Relaxed surfaces of Pd8CuSb2 (Immm)

Miller indices refer to the conventional cell with roughly a = 4.2 Å, b = 7.4 Å, c = 11.7 Å. A slab's termination, or an adsorbate's site, needn't be the most stable one. Unless it was free, the lattice is the bulk crystal's, which may come from another functional.

A (123) slab (4 Cu, 32 Pd and 8 Sb atoms), relaxed in RPBE:
44
Lattice="7.3023 0 0 -1.3397 11.2141 0 0 0 21.5674" pbc="T T F"
Sb 4.981 1.378 7.158
Pd -0.122 3.186 7.295
Pd -0.59 5.974 7.282
Pd 1.49 7.948 7.252
Sb 6.142 8.673 7.396
Pd 3.704 9.78 7.366
Pd 0.147 0.238 7.502
Pd 4.46 4.064 7.505
Cu 1.968 5.064 7.505
Pd 4.006 6.889 7.495
Pd 2.434 2.131 7.651
Pd 3.918 0.19 9.332
Pd 0.489 9.445 9.431
Sb 6.133 4.672 9.513
Pd 6.138 1.903 9.625
Pd 1.051 6.573 9.56
Cu 3.068 8.382 9.574
Pd 1.347 3.67 9.694
Sb 1.364 0.88 9.801
Pd 3.588 5.431 9.834
Pd 5.589 7.429 9.79
Pd 5.034 10.247 9.916
Pd 5.146 3.498 11.733
Pd 2.36 9.895 11.651
Pd 3.145 1.499 11.777
Sb 0.067 8.048 11.766
Pd 0.085 5.258 11.873
Pd 2.596 7.025 11.942
Cu 5.666 0.547 11.993
Pd 0.381 2.355 12.007
Sb 2.601 4.256 12.054
Pd -0.397 10.697 12.137
Pd 4.816 8.738 12.236
Pd 6.3 6.797 13.916
Pd 4.728 2.039 14.072
Cu 6.765 3.864 14.063
Pd 4.274 4.864 14.062
Pd 1.285 8.69 14.065
Sb 2.591 0.256 14.171
Pd 3.69 10.362 14.202
Pd -0.059 0.98 14.315
Pd 2.022 2.954 14.286
Pd 1.554 5.742 14.272
Sb 3.752 7.55 14.41

A (123) slab with H added as an adsorbate (4 Cu, 1 H, 32 Pd and 8 Sb atoms), relaxed in RPBE with the first 22 atoms held:
45
Lattice="7.3023 0 0 -1.3397 11.2141 0 0 0 21.5674" pbc="T T F"
Sb 4.981 1.378 5.908
Pd -0.122 3.186 6.045
Pd -0.59 5.974 6.032
Pd 1.49 7.948 6.002
Sb 6.142 8.673 6.146
Pd 3.704 9.78 6.116
Pd 4.006 6.889 6.245
Pd 0.147 0.238 6.252
Pd 4.46 4.064 6.255
Cu 1.968 5.064 6.255
Pd 2.434 2.131 6.401
Pd 3.918 0.19 8.082
Pd 0.489 9.445 8.181
Sb 6.133 4.672 8.263
Pd 1.051 6.573 8.31
Cu 3.068 8.382 8.324
Pd 6.138 1.903 8.375
Pd 1.347 3.67 8.444
Pd 5.589 7.429 8.54
Sb 1.364 0.88 8.551
Pd 3.588 5.431 8.584
Pd 5.034 10.247 8.666
Pd 2.361 9.901 10.415
Pd 3.151 1.513 10.514
Pd 5.155 3.49 10.499
Sb 0.067 8.041 10.513
Pd 0.083 5.255 10.623
Cu 5.671 0.545 10.745
Pd 2.607 7.03 10.692
Pd 0.392 2.352 10.757
Sb 2.615 4.267 10.797
Pd -0.407 10.69 10.873
Pd 4.818 8.729 10.995
Pd 6.321 6.799 12.673
Cu 6.793 3.856 12.81
Pd 4.298 4.841 12.812
Pd 1.313 8.668 12.81
Sb 2.628 0.217 12.875
Pd 4.764 1.993 12.881
Pd 2.068 2.936 13.011
Pd 1.57 5.722 13.014
Pd 3.723 10.347 13.013
Pd 0.023 0.983 13.114
Sb 3.767 7.523 13.172
H 5.686 0.674 13.799

A (123) slab with H added as an adsorbate (4 Cu, 1 H, 32 Pd and 8 Sb atoms), relaxed in RPBE with the first 22 atoms held:
45
Lattice="7.3023 0 0 -1.3397 11.2141 0 0 0 21.5674" pbc="T T F"
Sb 4.981 1.378 5.908
Pd -0.122 3.186 6.045
Pd -0.59 5.974 6.032
Pd 1.49 7.948 6.002
Sb 6.142 8.673 6.146
Pd 3.704 9.78 6.116
Pd 4.006 6.889 6.245
Pd 0.147 0.238 6.252
Pd 4.46 4.064 6.255
Cu 1.968 5.064 6.255
Pd 2.434 2.131 6.401
Pd 3.918 0.19 8.082
Pd 0.489 9.445 8.181
Sb 6.133 4.672 8.263
Pd 1.051 6.573 8.31
Cu 3.068 8.382 8.324
Pd 6.138 1.903 8.375
Pd 1.347 3.67 8.444
Pd 5.589 7.429 8.54
Sb 1.364 0.88 8.551
Pd 3.588 5.431 8.584
Pd 5.034 10.247 8.666
Pd 2.329 9.878 10.424
Pd 3.134 1.503 10.521
Pd 5.144 3.504 10.479
Sb 0.068 8.061 10.515
Pd 0.074 5.281 10.643
Cu 5.646 0.551 10.736
Pd 2.59 7.007 10.703
Pd 0.371 2.365 10.755
Sb 2.588 4.257 10.795
Pd -0.426 10.699 10.889
Pd 4.799 8.718 10.979
Pd 6.268 6.835 12.727
Pd 4.707 2.05 12.816
Cu 6.737 3.869 12.813
Pd 4.241 4.891 12.783
Sb 2.57 0.268 12.911
Pd 1.244 8.685 12.88
Pd 3.663 10.364 12.936
Pd 1.998 2.98 13.028
Pd -0.078 0.994 13.062
Pd 1.541 5.773 13.136
Sb 3.723 7.572 13.184
H 0.477 7.16 13.672

A (123) slab with H added as an adsorbate (4 Cu, 1 H, 32 Pd and 8 Sb atoms), relaxed in RPBE with the first 22 atoms held:
45
Lattice="7.3023 0 0 -1.3397 11.2141 0 0 0 21.5674" pbc="T T F"
Sb 4.981 1.378 5.908
Pd -0.122 3.186 6.045
Pd -0.59 5.974 6.032
Pd 1.49 7.948 6.002
Sb 6.142 8.673 6.146
Pd 3.704 9.78 6.116
Pd 4.006 6.889 6.245
Pd 0.147 0.238 6.252
Pd 4.46 4.064 6.255
Cu 1.968 5.064 6.255
Pd 2.434 2.131 6.401
Pd 3.918 0.19 8.082
Pd 0.489 9.445 8.181
Sb 6.133 4.672 8.263
Pd 1.051 6.573 8.31
Cu 3.068 8.382 8.324
Pd 6.138 1.903 8.375
Pd 1.347 3.67 8.444
Pd 5.589 7.429 8.54
Sb 1.364 0.88 8.551
Pd 3.588 5.431 8.584
Pd 5.034 10.247 8.666
Pd 2.355 9.892 10.405
Pd 3.148 1.504 10.521
Pd 5.155 3.523 10.517
Sb 0.062 8.04 10.518
Pd 0.098 5.255 10.629
Cu 5.664 0.55 10.738
Pd 2.587 7.015 10.7
Pd 0.386 2.361 10.755
Sb 2.608 4.248 10.8
Pd -0.401 10.691 10.884
Pd 4.812 8.727 10.98
Pd 6.279 6.762 12.658
Pd 4.738 2.02 12.832
Cu 6.744 3.878 12.822
Pd 1.27 8.686 12.812
Sb 2.596 0.253 12.916
Pd 4.229 4.838 12.934
Pd 3.694 10.36 12.944
Pd -0.047 0.976 13.053
Pd 2.008 2.959 13.065
Pd 1.554 5.743 13.098
Sb 3.744 7.568 13.162
H 2.682 4.456 13.879

A (123) slab with S added as an adsorbate (4 Cu, 32 Pd, 1 S and 8 Sb atoms), relaxed in RPBE with the first 22 atoms held:
45
Lattice="7.3023 0 0 -1.3397 11.2141 0 0 0 21.5674" pbc="T T F"
Sb 4.981 1.378 5.908
Pd -0.122 3.186 6.045
Pd -0.59 5.974 6.032
Pd 1.49 7.948 6.002
Sb 6.142 8.673 6.146
Pd 3.704 9.78 6.116
Pd 4.006 6.889 6.245
Pd 0.147 0.238 6.252
Pd 4.46 4.064 6.255
Cu 1.968 5.064 6.255
Pd 2.434 2.131 6.401
Pd 3.918 0.19 8.082
Pd 0.489 9.445 8.181
Sb 6.133 4.672 8.263
Pd 1.051 6.573 8.31
Cu 3.068 8.382 8.324
Pd 6.138 1.903 8.375
Pd 1.347 3.67 8.444
Pd 5.589 7.429 8.54
Sb 1.364 0.88 8.551
Pd 3.588 5.431 8.584
Pd 5.034 10.247 8.666
Pd 2.351 9.883 10.394
Pd 3.119 1.505 10.526
Pd 5.126 3.49 10.476
Sb 0.081 8.046 10.497
Pd 0.049 5.28 10.642
Cu 5.641 0.547 10.727
Pd 2.61 7.008 10.72
Pd 0.366 2.35 10.754
Sb 2.594 4.268 10.822
Pd -0.411 10.7 10.867
Pd 4.827 8.743 10.99
Pd 6.209 6.955 12.749
Pd 4.675 2.009 12.81
Cu 6.729 3.685 12.844
Pd 4.248 4.922 12.834
Pd 1.197 8.751 12.823
Sb 2.534 0.265 12.928
Pd 3.638 10.375 12.943
Pd -0.101 0.913 13.049
Pd 2.015 2.937 13.044
Pd 1.502 5.793 13.116
Sb 3.654 7.636 13.175
S -0.475 5.328 14.291

A (123) slab with S added as an adsorbate (4 Cu, 32 Pd, 1 S and 8 Sb atoms), relaxed in RPBE with the first 22 atoms held:
45
Lattice="7.3023 0 0 -1.3397 11.2141 0 0 0 21.5674" pbc="T T F"
Sb 4.981 1.378 5.908
Pd -0.122 3.186 6.045
Pd -0.59 5.974 6.032
Pd 1.49 7.948 6.002
Sb 6.142 8.673 6.146
Pd 3.704 9.78 6.116
Pd 4.006 6.889 6.245
Pd 0.147 0.238 6.252
Pd 4.46 4.064 6.255
Cu 1.968 5.064 6.255
Pd 2.434 2.131 6.401
Pd 3.918 0.19 8.082
Pd 0.489 9.445 8.181
Sb 6.133 4.672 8.263
Pd 1.051 6.573 8.31
Cu 3.068 8.382 8.324
Pd 6.138 1.903 8.375
Pd 1.347 3.67 8.444
Pd 5.589 7.429 8.54
Sb 1.364 0.88 8.551
Pd 3.588 5.431 8.584
Pd 5.034 10.247 8.666
Pd 2.341 9.868 10.397
Pd 3.148 1.459 10.543
Pd 5.135 3.503 10.504
Sb 0.087 8.032 10.498
Pd 0.112 5.238 10.623
Cu 5.649 0.546 10.741
Pd 2.628 6.99 10.73
Pd 0.382 2.348 10.764
Sb 2.607 4.232 10.809
Pd -0.428 10.691 10.863
Pd 4.823 8.745 10.976
Pd 6.265 6.824 12.619
Cu 6.811 3.939 12.849
Pd 1.236 8.684 12.826
Sb 2.526 0.22 12.91
Pd 4.678 1.999 12.894
Pd 3.638 10.367 12.935
Pd 1.997 2.941 13.027
Pd 4.212 4.911 12.987
Pd 1.536 5.78 13.029
Pd -0.079 0.918 13.063
Sb 3.733 7.63 13.173
S 5.393 3.529 14.466
